Relaxed structures from a DFT study of interstitial H in amorphous In-Ga-Zn oxide (In:Ga:Zn = 1:2:1)

They can include metastable forms and reference structures, such as a clean host or a free molecule. Learned potentials proposed many of the starting structures, and made any amorphous part.

A periodic cell (Ga36HIn18O99Zn18, charge +1), relaxed in r2SCAN:
172
Lattice="12.8631 0 0 0 12.8631 0 0 0 12.8631" pbc="T T T"
O 5.187 12.35 0.13
In 3.997 1.199 0.202
Ga 1.985 5.975 0.321
O 9.843 5.058 0.375
In 3.111 9.663 0.419
O 12.525 9.774 0.394
O 7.153 9.873 0.429
O 3.609 5.072 0.45
Zn 0.194 1.833 0.572
O 6.777 4.981 0.577
O 11.988 7.13 0.583
O 2.047 7.807 0.585
O 8.269 7.35 0.709
Ga 10.24 2.924 0.848
O 12.059 3.78 0.765
O 2.177 2.22 0.926
Ga 6.689 3.172 1.198
O 4.85 2.759 1.324
In 6.27 8.253 1.296
Ga 0.404 8.376 1.275
O 0.183 12.555 1.416
O 8.476 2.636 1.548
O 11.31 1.575 1.585
Ga 3.098 3.68 1.651
In 10.225 6.856 1.73
Ga 5.004 11.596 1.791
O 9.786 11.883 1.775
O 1.565 4.989 1.891
O 4.719 9.742 1.928
O 3.463 12.76 2.019
O 1.993 10.34 2.089
Ga 12.72 4.492 2.324
Ga 1.7 12.11 2.353
Ga 11.383 12.729 2.376
O 10.323 8.685 2.791
O 6.221 12.24 2.926
O 6.051 7.214 3.036
O 11.601 5.682 3.135
O 0.36 8.34 3.079
In 8.21 11.681 3.185
O 6.667 3.701 3.277
Zn 7.074 5.62 3.306
O 8.91 6.329 3.285
Zn 3.143 1.314 3.427
H 0.609 2.301 3.436
Zn 8.359 2.415 3.482
O 3.298 3.317 3.517
O 1.427 0.465 3.723
O 0.119 3.115 3.694
Zn 2.025 9.274 3.734
Ga 11.742 9.367 3.709
Zn 8.729 8.332 3.791
O 7.294 9.698 3.787
O 11.954 11.192 3.804
O 9.966 3.421 4.032
O 11.109 0.638 4.066
In 5.235 8.962 4.096
O 8.189 0.701 4.23
O 3.39 8.011 4.156
Ga 9.887 5.226 4.449
Ga 11.362 2.37 4.502
Zn 12.665 6.665 4.607
In 5.188 3.257 4.664
Zn 5.355 12.288 4.668
Zn 2.087 4.128 4.831
O 4.437 1.17 4.906
O 4.249 10.714 4.899
O 9.376 10.969 4.869
O 1.515 5.897 5.141
Zn 0.753 12.24 5.117
O 12.061 8.432 5.311
O 1.563 10.379 5.282
Ga 10.752 12.093 5.261
O 8.19 5.156 5.415
Ga 3.125 6.768 5.428
O 4.332 5.315 5.492
O 11.101 5.704 5.737
O 8.967 8.241 5.806
In 7.79 10.036 5.916
O 6.19 8.312 6.018
O 6.733 11.926 6.007
Ga 7.987 0.591 6.074
O 2.068 2.68 6.15
O 11.81 2.339 6.267
O 7.191 2.353 6.289
Ga 3.059 10.895 6.393
Ga 3.4 1.386 6.505
In 7.598 6.79 6.529
Zn 0.251 9.743 6.54
O 12.201 12.205 6.487
O 9.77 0.328 6.602
Zn 10.698 7.984 6.639
O 2.31 12.685 6.572
O 4.692 3.025 6.745
Zn 8.16 3.899 6.897
O 3.397 7.681 7.079
Ga 0.566 2.753 7.165
Ga 4.713 4.833 7.25
Ga 11.408 0.879 7.455
Ga 11.153 5.022 7.457
O 6.485 5.227 7.644
O 11.711 9.355 7.735
O 4.475 10.704 7.662
Ga 6.027 1.934 7.759
O 12.824 4.329 7.814
In 5.168 8.78 7.756
O 4.554 0.694 7.885
O 1.671 10.472 7.889
Ga 6.056 11.781 7.945
O 7.244 0.437 7.982
O 9.679 4.06 8.04
O 7.179 10.145 7.969
O 0.374 1.251 8.195
O 10.985 6.732 8.208
Ga 1.118 12.366 8.171
O 8.267 7.056 8.469
O 3.657 5.315 8.651
Ga 2.801 6.97 8.694
O 1.06 6.609 8.939
Zn 8.899 0.353 9.003
Zn 12.473 7.809 8.998
O 10.642 1.339 9.115
O 9.623 11.436 9.075
Ga 11.316 10.475 9.163
O 5.678 2.89 9.261
Ga 8.46 10.033 9.328
O 12.516 11.882 9.332
O 5.553 7.633 9.432
In 6.87 6.002 9.646
Ga 9.719 7.182 9.611
O 2.373 12.492 9.598
Ga 4.134 0.18 9.71
O 2.111 3.172 9.708
O 9.968 9.033 9.717
In 0.742 4.701 9.767
O 5.631 12.008 9.841
Zn 3.938 3.679 9.905
In 9.889 3.202 10.005
O 3.072 8.35 9.957
In 1.873 10.15 9.968
O 8.147 1.849 10.14
O 12.7 9.36 10.238
Zn 11.679 0.483 10.504
Zn 1.767 1.483 10.545
O 11.689 4.112 10.467
Ga 6.765 3.156 10.707
O 7.36 9.671 10.711
O 8.114 4.508 10.759
O 5.425 4.738 10.907
O 11.078 6.899 10.875
Ga 4.716 8.3 10.913
O 3.796 1.461 11.017
O 8.265 7.052 11.084
O 0.357 0.903 11.681
In 6.312 11.184 11.721
O 0.99 5.491 11.759
In 11.467 8.704 11.826
O 4.562 9.862 11.777
O 11.087 11.962 11.801
O 2.003 10.831 11.916
Ga 8.333 1.297 11.963
O 9.929 2.235 12.016
In 11.753 5.337 12.149
Ga 8.194 8.723 12.146
O 8.194 12.355 12.137
O 6.755 2.253 12.344
O 5.264 7.305 12.429
In 0.179 11.642 12.393
Ga 8.292 5.699 12.45
O 9.752 9.613 12.5
Ga 5.206 5.469 12.571
Ga 9.664 11.428 12.823

A periodic cell (Ga36HIn18O99Zn18, charge +1), relaxed in HSE06:
172
Lattice="12.8631 0 0 0 12.8631 0 0 0 12.8631" pbc="T T T"
O 5.202 12.352 0.136
In 4.019 1.199 0.214
Ga 1.976 5.958 0.327
O 9.838 5.096 0.356
In 3.095 9.647 0.412
O 12.531 9.76 0.383
O 7.132 9.862 0.417
O 3.605 5.066 0.452
Zn 0.201 1.818 0.571
O 6.776 4.986 0.558
O 11.964 7.134 0.585
O 2.038 7.793 0.589
O 8.255 7.36 0.705
Ga 10.247 2.897 0.831
O 12.027 3.782 0.774
O 2.2 2.21 0.94
Ga 6.707 3.18 1.169
O 4.875 2.763 1.306
In 6.252 8.25 1.282
Ga 0.391 8.357 1.267
O 0.19 12.539 1.423
O 11.307 1.541 1.549
O 8.488 2.664 1.545
Ga 3.11 3.676 1.661
In 10.212 6.847 1.732
Ga 5.006 11.584 1.785
O 9.773 11.874 1.775
O 1.559 4.964 1.886
O 4.713 9.736 1.915
O 3.478 12.764 2.019
O 2.018 10.356 2.077
Ga 12.715 4.476 2.332
Ga 1.717 12.119 2.344
Ga 11.379 12.713 2.372
O 10.328 8.67 2.793
O 6.224 12.208 2.925
O 6.048 7.226 3.022
O 11.599 5.675 3.136
O 0.366 8.365 3.066
In 8.209 11.691 3.192
O 6.671 3.705 3.285
Zn 7.072 5.63 3.301
O 8.911 6.328 3.29
Zn 3.132 1.319 3.433
H 0.598 2.294 3.443
Zn 8.372 2.42 3.472
O 3.348 3.313 3.521
O 1.433 0.447 3.727
O 0.069 3.085 3.663
Zn 2.034 9.288 3.719
Ga 11.745 9.365 3.702
Zn 8.741 8.34 3.803
O 7.293 9.698 3.808
O 11.933 11.191 3.801
O 11.072 0.638 4.048
O 9.954 3.422 4.07
In 5.247 8.958 4.096
O 8.157 0.71 4.224
O 3.401 8.034 4.175
Ga 11.354 2.361 4.496
Ga 9.882 5.229 4.456
Zn 12.654 6.652 4.613
In 5.242 3.169 4.656
Zn 5.365 12.265 4.668
O 4.436 1.147 4.913
Zn 2.294 4.213 4.933
O 4.26 10.697 4.91
O 9.355 10.992 4.873
Zn 0.755 12.226 5.125
O 1.506 5.929 5.161
O 12.062 8.434 5.301
O 1.575 10.374 5.29
Ga 10.741 12.101 5.252
O 8.186 5.182 5.426
O 4.204 5.304 5.513
Ga 3.088 6.829 5.462
O 11.086 5.714 5.747
O 8.964 8.257 5.821
In 7.789 10.042 5.916
O 6.186 8.303 6.031
O 6.741 11.927 6.014
Ga 7.983 0.591 6.069
O 2.096 2.696 6.172
O 7.194 2.348 6.299
O 11.82 2.32 6.252
Ga 3.068 10.894 6.395
Ga 3.399 1.379 6.51
In 7.607 6.806 6.539
Zn 0.266 9.725 6.542
O 12.181 12.204 6.47
O 9.76 0.338 6.608
Zn 10.709 7.976 6.638
O 2.317 12.676 6.576
O 4.72 3.034 6.713
Zn 8.163 3.908 6.886
Ga 0.564 2.751 7.139
O 3.378 7.711 7.112
Ga 4.707 4.835 7.236
Ga 11.422 0.873 7.448
Ga 11.153 5.019 7.46
O 6.461 5.262 7.629
O 11.735 9.33 7.738
O 4.493 10.702 7.654
Ga 6.026 1.934 7.766
O 12.813 4.306 7.826
In 5.164 8.78 7.752
O 4.538 0.724 7.901
O 1.685 10.476 7.901
O 7.23 0.435 7.986
O 9.687 4.043 8.029
O 7.197 10.151 7.964
Ga 6.071 11.769 7.954
O 0.388 1.244 8.165
O 10.972 6.72 8.216
Ga 1.138 12.367 8.183
O 8.265 7.027 8.473
O 3.662 5.323 8.643
Ga 2.79 6.963 8.712
Zn 8.922 0.362 8.955
O 1.056 6.585 8.961
Zn 12.455 7.777 9.034
O 10.664 1.339 9.11
Ga 11.322 10.462 9.143
O 9.641 11.439 9.073
O 5.682 2.912 9.253
Ga 8.467 10.052 9.33
O 12.521 11.871 9.31
O 5.548 7.66 9.436
In 6.852 6.017 9.638
Ga 9.709 7.189 9.614
O 2.377 12.495 9.605
Ga 4.135 0.174 9.715
O 9.961 9.034 9.692
O 2.115 3.191 9.775
In 0.726 4.684 9.782
O 5.626 11.999 9.839
Zn 3.942 3.708 9.904
In 9.897 3.201 9.988
O 3.05 8.335 9.98
In 1.845 10.127 9.968
O 8.159 1.867 10.11
O 12.683 9.357 10.24
Zn 11.694 0.455 10.496
O 11.669 4.136 10.471
Zn 1.795 1.478 10.575
Ga 6.781 3.177 10.688
O 8.11 4.531 10.736
O 7.372 9.698 10.711
O 5.43 4.761 10.902
O 11.076 6.919 10.873
Ga 4.698 8.301 10.918
O 3.808 1.431 11.038
O 8.252 7.069 11.079
O 0.368 0.886 11.685
In 6.302 11.181 11.721
O 0.966 5.487 11.774
In 11.455 8.712 11.83
O 4.552 9.857 11.788
O 11.1 11.961 11.817
Ga 8.332 1.296 11.92
O 1.981 10.799 11.904
O 9.914 2.244 11.998
Ga 8.187 8.732 12.144
O 8.196 12.362 12.125
In 11.736 5.348 12.154
O 6.777 2.27 12.319
Ga 8.287 5.719 12.438
O 5.242 7.304 12.431
In 0.182 11.632 12.409
O 9.744 9.624 12.482
Ga 5.198 5.471 12.569
Ga 9.661 11.437 12.817

A periodic cell (Ga36HIn18O99Zn18, charge +1), relaxed in r2SCAN:
172
Lattice="12.8631 0 0 0 12.8631 0 0 0 12.8631" pbc="T T T"
O 5.201 12.349 0.12
In 3.959 1.169 0.201
Ga 1.99 5.997 0.298
O 9.825 4.954 0.418
O 3.605 5.063 0.423
In 3.128 9.658 0.409
O 7.142 9.834 0.414
O 12.507 9.791 0.387
Zn 0.229 1.819 0.63
O 6.787 4.941 0.587
O 11.995 7.15 0.585
O 2.048 7.823 0.563
O 8.307 7.316 0.702
Ga 10.356 2.997 0.776
O 12.122 3.82 0.764
O 2.172 2.218 0.895
Ga 6.605 3.165 1.233
O 4.808 2.739 1.325
In 6.279 8.23 1.308
Ga 0.421 8.414 1.273
O 0.18 12.56 1.426
O 11.297 1.606 1.573
Ga 3.034 3.697 1.631
H 8.543 1.547 1.677
O 8.476 2.516 1.672
In 10.23 6.903 1.733
Ga 4.998 11.6 1.785
O 9.749 11.973 1.767
O 1.551 5.034 1.856
O 4.725 9.742 1.921
O 3.437 12.736 1.98
O 1.971 10.276 2.072
Ga 12.716 4.52 2.379
Ga 1.692 12.042 2.359
Ga 11.39 12.758 2.394
O 10.303 8.741 2.784
O 6.217 12.259 2.911
O 6.046 7.205 3.047
O 11.56 5.764 3.123
O 0.346 8.341 3.078
In 8.195 11.68 3.202
O 6.643 3.7 3.274
O 8.912 6.36 3.288
Zn 3.03 1.336 3.41
Zn 7.088 5.64 3.419
O 3.22 3.333 3.486
O 0.116 3.315 3.747
Zn 2.025 9.242 3.749
Ga 11.733 9.381 3.712
O 1.475 0.307 3.766
Zn 8.28 2.581 3.828
Zn 8.732 8.344 3.802
O 7.288 9.702 3.784
O 11.927 11.206 3.802
O 11.113 0.683 4.066
O 9.99 3.445 4.073
In 5.225 8.96 4.1
O 8.178 0.733 4.214
O 3.394 7.983 4.154
Ga 11.507 2.429 4.428
Ga 9.948 5.265 4.418
In 5.042 3.331 4.613
Zn 12.707 6.695 4.592
Zn 5.326 12.322 4.648
Zn 1.742 3.981 4.688
O 4.395 1.195 4.863
O 4.249 10.72 4.887
O 9.356 11.006 4.878
O 1.524 5.852 5.113
Ga 10.746 12.129 5.249
Zn 0.737 12.209 5.167
O 12.062 8.447 5.309
O 1.573 10.342 5.3
O 8.182 5.164 5.377
Ga 3.139 6.689 5.388
O 4.473 5.354 5.47
O 11.088 5.779 5.765
O 8.975 8.253 5.812
In 7.784 10.041 5.918
O 6.205 8.318 6.016
O 6.713 11.929 5.983
Ga 7.984 0.572 6.063
O 11.844 2.325 6.245
O 2.088 2.686 6.169
O 7.258 2.356 6.285
Ga 3.065 10.89 6.388
Ga 3.399 1.38 6.488
In 7.612 6.795 6.526
O 12.174 12.186 6.504
O 9.759 0.33 6.62
Zn 10.71 7.944 6.63
Zn 0.257 9.73 6.55
O 2.317 12.669 6.597
O 4.73 3.029 6.724
Zn 8.172 3.928 6.901
O 3.417 7.628 7.049
Ga 0.581 2.733 7.173
Ga 4.759 4.829 7.237
Ga 11.417 0.898 7.429
Ga 11.17 5.027 7.455
Ga 6.046 1.943 7.733
O 6.531 5.214 7.654
In 5.152 8.759 7.741
O 11.719 9.337 7.739
O 4.48 10.689 7.654
O 12.819 4.304 7.826
O 4.567 0.699 7.866
O 1.679 10.463 7.91
Ga 6.051 11.779 7.937
O 7.241 0.428 7.967
O 9.693 4.074 8.037
O 7.191 10.158 7.966
O 0.374 1.23 8.208
Ga 1.142 12.36 8.2
O 11.015 6.723 8.251
O 8.286 7.061 8.466
O 3.7 5.297 8.642
Ga 2.819 6.939 8.67
Zn 8.933 0.35 8.917
O 1.075 6.586 8.897
Zn 12.522 7.82 8.944
O 10.659 1.342 9.108
O 9.651 11.431 9.066
Ga 11.332 10.463 9.166
O 5.696 2.872 9.259
Ga 8.475 10.038 9.319
O 5.564 7.627 9.421
O 12.558 11.844 9.382
In 6.883 6.002 9.646
Ga 9.726 7.18 9.614
O 2.393 12.508 9.616
Ga 4.151 0.204 9.7
O 2.117 3.167 9.711
O 9.979 9.031 9.736
In 0.745 4.692 9.763
O 5.635 12.014 9.833
Zn 3.952 3.656 9.892
O 3.077 8.32 9.942
In 9.905 3.21 9.991
In 1.877 10.127 9.982
O 8.152 1.851 10.095
O 12.711 9.309 10.24
Zn 11.702 0.479 10.489
O 11.7 4.105 10.498
Zn 1.774 1.484 10.558
Ga 6.773 3.161 10.716
O 7.377 9.675 10.701
O 8.139 4.497 10.759
O 5.45 4.721 10.912
Ga 4.717 8.275 10.904
O 3.82 1.481 11.016
O 10.963 6.872 10.968
O 8.211 7.037 11.091
O 0.359 0.909 11.694
O 1.003 5.542 11.72
O 4.556 9.848 11.749
In 6.301 11.165 11.706
In 11.459 8.7 11.824
O 11.08 11.976 11.803
Ga 8.342 1.257 11.863
O 2.001 10.828 11.92
O 9.902 2.236 12.021
Ga 8.195 8.708 12.135
O 8.186 12.339 12.14
In 11.786 5.356 12.164
O 6.827 2.266 12.378
Ga 8.309 5.67 12.45
O 5.269 7.291 12.433
In 0.178 11.656 12.39
O 9.745 9.61 12.517
Ga 5.215 5.456 12.572
Ga 9.669 11.425 12.828

A periodic cell (Ga36HIn18O99Zn18, charge +1), relaxed in HSE06:
172
Lattice="12.8631 0 0 0 12.8631 0 0 0 12.8631" pbc="T T T"
O 5.215 12.343 0.123
In 3.979 1.163 0.205
Ga 1.982 5.989 0.298
O 9.818 4.96 0.412
O 3.597 5.056 0.414
In 3.11 9.651 0.403
O 7.122 9.814 0.401
O 12.512 9.777 0.377
Zn 0.23 1.809 0.619
O 6.776 4.946 0.575
O 11.965 7.152 0.591
O 2.037 7.816 0.567
O 8.307 7.314 0.7
Ga 10.356 3 0.761
O 12.108 3.828 0.763
O 2.185 2.204 0.888
Ga 6.604 3.174 1.216
O 4.815 2.736 1.316
In 6.252 8.225 1.286
Ga 0.404 8.396 1.267
O 0.175 12.551 1.431
O 11.291 1.606 1.557
Ga 3.028 3.688 1.618
H 8.523 1.565 1.667
O 8.458 2.53 1.671
In 10.216 6.899 1.744
O 1.544 5.018 1.846
Ga 5.003 11.589 1.78
O 9.738 11.973 1.771
O 4.718 9.739 1.907
O 3.447 12.733 1.968
O 1.986 10.29 2.062
Ga 1.699 12.05 2.35
Ga 12.707 4.519 2.376
Ga 11.38 12.765 2.387
O 10.31 8.726 2.794
O 6.224 12.238 2.907
O 6.05 7.227 3.031
O 11.556 5.763 3.122
O 0.351 8.359 3.068
In 8.197 11.698 3.218
O 6.626 3.714 3.289
O 8.912 6.359 3.301
Zn 3.043 1.325 3.403
Zn 7.084 5.654 3.414
O 3.218 3.329 3.472
O 0.1 3.319 3.745
Zn 2.038 9.247 3.736
Ga 11.739 9.38 3.71
O 1.488 0.297 3.763
Zn 8.269 2.589 3.826
Zn 8.739 8.355 3.815
O 7.29 9.711 3.807
O 11.909 11.204 3.804
O 11.109 0.689 4.057
O 9.982 3.448 4.091
In 5.239 8.964 4.099
O 8.161 0.744 4.224
O 3.411 7.995 4.17
Ga 11.498 2.433 4.433
Ga 9.943 5.266 4.433
In 5.019 3.342 4.602
Zn 12.7 6.686 4.599
Zn 5.343 12.326 4.649
Zn 1.737 3.974 4.68
O 4.396 1.202 4.862
O 4.266 10.719 4.883
O 9.342 11.029 4.885
O 1.531 5.852 5.097
Ga 10.749 12.133 5.24
Zn 0.75 12.203 5.17
O 12.071 8.446 5.303
O 1.591 10.342 5.301
O 8.192 5.189 5.403
Ga 3.139 6.688 5.381
O 4.464 5.35 5.464
O 11.096 5.768 5.77
O 8.976 8.269 5.828
In 7.783 10.05 5.92
O 6.207 8.312 6.027
O 6.723 11.936 5.992
Ga 7.99 0.574 6.074
O 11.854 2.315 6.242
O 2.095 2.692 6.183
O 7.287 2.348 6.335
Ga 3.081 10.898 6.378
Ga 3.406 1.384 6.486
In 7.623 6.813 6.543
Zn 0.278 9.719 6.55
O 12.171 12.19 6.49
O 9.761 0.33 6.626
Zn 10.722 7.955 6.633
O 2.33 12.667 6.597
O 4.754 3.034 6.706
Zn 8.173 3.946 6.918
O 3.406 7.613 7.052
Ga 0.58 2.728 7.172
Ga 4.772 4.829 7.226
Ga 11.427 0.891 7.426
Ga 11.175 5.027 7.464
O 4.499 10.675 7.634
Ga 6.05 1.935 7.744
O 6.528 5.238 7.659
In 5.129 8.742 7.726
O 11.745 9.322 7.742
O 12.813 4.286 7.846
O 4.557 0.72 7.875
O 1.694 10.466 7.915
Ga 6.068 11.758 7.947
O 7.233 0.412 7.986
O 9.707 4.07 8.047
O 7.218 10.163 7.961
O 0.383 1.22 8.194
Ga 1.159 12.357 8.204
O 11.008 6.719 8.252
O 8.288 7.042 8.475
O 3.708 5.296 8.625
Ga 2.807 6.923 8.668
Zn 8.949 0.352 8.897
O 1.073 6.562 8.919
Zn 12.511 7.794 8.973
O 10.674 1.34 9.107
O 9.671 11.431 9.074
Ga 11.34 10.451 9.152
O 5.699 2.878 9.261
Ga 8.486 10.052 9.322
O 5.564 7.652 9.419
O 12.568 11.827 9.366
In 6.875 6.021 9.648
Ga 9.723 7.185 9.616
O 2.397 12.508 9.616
Ga 4.152 0.193 9.697
O 9.978 9.03 9.719
O 2.117 3.184 9.77
In 0.73 4.677 9.785
O 5.621 11.989 9.83
Zn 3.955 3.676 9.878
O 3.065 8.312 9.932
In 9.913 3.205 9.988
In 1.85 10.108 9.976
O 8.164 1.866 10.087
O 12.697 9.302 10.245
Zn 11.716 0.449 10.48
O 11.683 4.121 10.511
Zn 1.798 1.473 10.58
Ga 6.785 3.179 10.704
O 7.394 9.699 10.705
O 8.137 4.515 10.752
O 5.456 4.742 10.902
Ga 4.697 8.276 10.897
O 3.828 1.446 11.031
O 10.963 6.888 10.968
O 8.203 7.047 11.094
O 0.367 0.889 11.695
O 0.979 5.548 11.732
In 6.292 11.156 11.705
Ga 8.333 1.263 11.848
In 11.444 8.709 11.828
O 4.545 9.837 11.759
O 11.089 11.973 11.82
O 1.978 10.799 11.905
O 9.885 2.244 12.019
Ga 8.193 8.711 12.136
O 8.184 12.349 12.138
In 11.77 5.37 12.169
O 6.831 2.283 12.363
Ga 8.306 5.677 12.446
O 5.246 7.287 12.425
In 0.177 11.646 12.405
O 9.738 9.622 12.509
Ga 5.204 5.456 12.562
Ga 9.663 11.436 12.826

A periodic cell (Ga36HIn18O99Zn18, charge -1), relaxed in r2SCAN:
172
Lattice="12.8631 0 0 0 12.8631 0 0 0 12.8631" pbc="T T T"
O 5.187 12.351 0.123
In 3.911 1.158 0.335
Ga 1.943 5.985 0.314
O 3.542 5.007 0.363
O 9.789 5.062 0.419
In 3.09 9.653 0.435
O 7.071 9.824 0.365
O 12.493 9.766 0.417
O 6.712 4.98 0.603
O 11.929 7.146 0.617
O 2.005 7.814 0.59
O 8.222 7.319 0.705
Zn 0.186 1.809 0.782
O 12.003 3.77 0.848
Ga 10.227 2.869 0.899
O 2.113 2.171 1.239
Ga 6.651 3.133 1.155
O 4.806 2.76 1.33
In 6.224 8.219 1.262
Ga 0.37 8.379 1.323
O 8.435 2.579 1.534
O 0.198 12.509 1.49
O 11.277 1.522 1.66
Ga 3.044 3.73 1.698
In 10.146 6.808 1.781
Ga 5.016 11.583 1.78
O 9.808 11.829 1.804
O 1.515 5.039 1.878
O 4.702 9.738 1.923
O 3.438 12.687 2.013
O 1.952 10.245 2.11
Ga 12.676 4.504 2.416
Ga 1.706 12.009 2.431
Ga 11.399 12.668 2.457
O 10.263 8.653 2.823
O 6.225 12.246 2.909
O 5.977 7.215 3.003
Zn 6.978 5.599 3.057
O 11.511 5.746 3.126
O 0.304 8.331 3.127
O 6.647 3.696 3.243
In 8.211 11.664 3.184
Zn 2.907 1.438 3.365
O 8.801 6.277 3.373
Zn 8.345 2.414 3.501
O 3.272 3.394 3.534
O 7.294 9.698 3.73
O 0.133 3.3 3.777
Zn 8.67 8.292 3.816
Zn 1.956 9.251 3.806
Ga 11.667 9.342 3.761
O 11.94 11.152 3.841
O 1.506 0.244 3.857
O 9.985 3.375 4.003
O 11.179 0.632 4.123
In 5.204 9.007 4.077
O 8.255 0.665 4.202
O 3.365 8.025 4.168
Ga 11.507 2.404 4.423
Ga 9.812 5.144 4.518
Zn 12.572 6.641 4.636
Zn 5.314 12.366 4.633
In 5.162 3.279 4.667
Zn 1.787 4.012 4.703
O 4.368 1.233 4.796
O 4.208 10.778 4.838
O 9.382 10.952 4.878
O 1.426 5.865 5.112
Ga 3.035 6.704 5.341
Ga 10.709 12.122 5.306
Zn 0.728 12.2 5.277
O 4.249 5.284 5.368
O 12.014 8.434 5.369
O 1.592 10.304 5.422
O 8.231 5.029 5.613
O 11.098 5.642 5.743
O 8.968 8.238 5.84
O 6.221 8.429 5.935
In 7.77 10.049 5.894
Ga 7.941 0.62 6.044
O 6.712 11.944 5.956
O 7.129 2.339 6.132
O 11.838 2.3 6.249
O 2.091 2.66 6.165
Ga 3.42 1.358 6.428
Ga 3.133 10.88 6.429
In 7.588 6.776 6.454
O 9.729 0.346 6.637
Zn 0.255 9.737 6.615
O 12.128 12.146 6.567
O 2.34 12.653 6.647
Zn 10.683 7.988 6.714
O 4.695 3.103 6.826
Ga 0.57 2.709 7.145
Zn 8.229 3.742 7.064
O 3.287 7.588 7.054
Ga 4.556 4.933 7.154
Ga 11.4 0.893 7.463
Ga 11.196 4.983 7.464
O 5.915 6.086 7.512
O 4.714 0.614 7.613
O 4.572 10.528 7.597
In 5.151 8.513 7.707
Ga 6.074 2.1 7.793
O 0.016 4.287 7.846
O 11.768 9.359 7.823
O 7.31 10.235 7.942
Ga 6.071 11.773 7.872
O 7.265 0.496 7.963
O 9.852 3.895 8.063
O 1.762 10.55 8.068
O 0.372 1.224 8.211
O 10.981 6.695 8.212
Ga 1.269 12.427 8.343
O 8.339 6.672 8.412
O 6.876 3.655 8.611
O 3.474 5.218 8.618
Ga 2.689 6.905 8.677
Zn 8.921 0.343 8.947
O 0.966 6.582 8.99
Zn 12.369 7.754 9.099
O 10.674 1.302 9.155
Ga 11.418 10.51 9.242
O 9.766 11.458 9.153
Ga 8.533 10.092 9.311
Ga 4.351 0.446 9.5
In 6.795 5.842 9.505
O 5.664 7.706 9.538
O 2.573 0.077 9.629
Ga 9.642 7.112 9.628
O 9.928 8.954 9.649
O 12.717 11.848 9.558
O 5.104 2.156 9.717
In 0.685 4.666 9.828
O 5.618 12.026 9.78
Zn 3.874 3.743 9.9
O 2.089 3.189 10.049
O 3.032 8.216 9.992
In 9.856 3.178 10.06
In 1.803 9.972 10.056
O 8.159 1.753 10.186
O 12.636 9.293 10.328
Ga 6.74 3.052 10.505
Zn 11.649 0.5 10.595
O 11.668 4.064 10.551
Zn 1.712 1.481 10.728
O 7.417 9.776 10.686
O 5.406 4.672 10.821
O 8.123 4.466 10.865
O 11.014 6.855 10.896
Ga 4.688 8.262 10.933
O 8.192 7.057 11.059
H 3.39 1.388 11.545
In 6.265 11.197 11.67
O 0.297 0.914 11.828
O 0.907 5.549 11.776
O 4.511 9.838 11.768
O 11.062 11.934 11.83
In 11.396 8.644 11.905
O 1.977 10.828 11.912
Ga 8.291 1.301 12.025
O 9.93 2.182 12.061
Ga 8.143 8.709 12.094
In 11.697 5.311 12.218
O 8.151 12.357 12.23
O 6.715 2.28 12.293
Ga 8.256 5.666 12.408
O 5.165 7.241 12.448
In 0.152 11.638 12.438
Ga 5.168 5.396 12.511
O 9.694 9.6 12.505
Ga 9.632 11.419 12.847
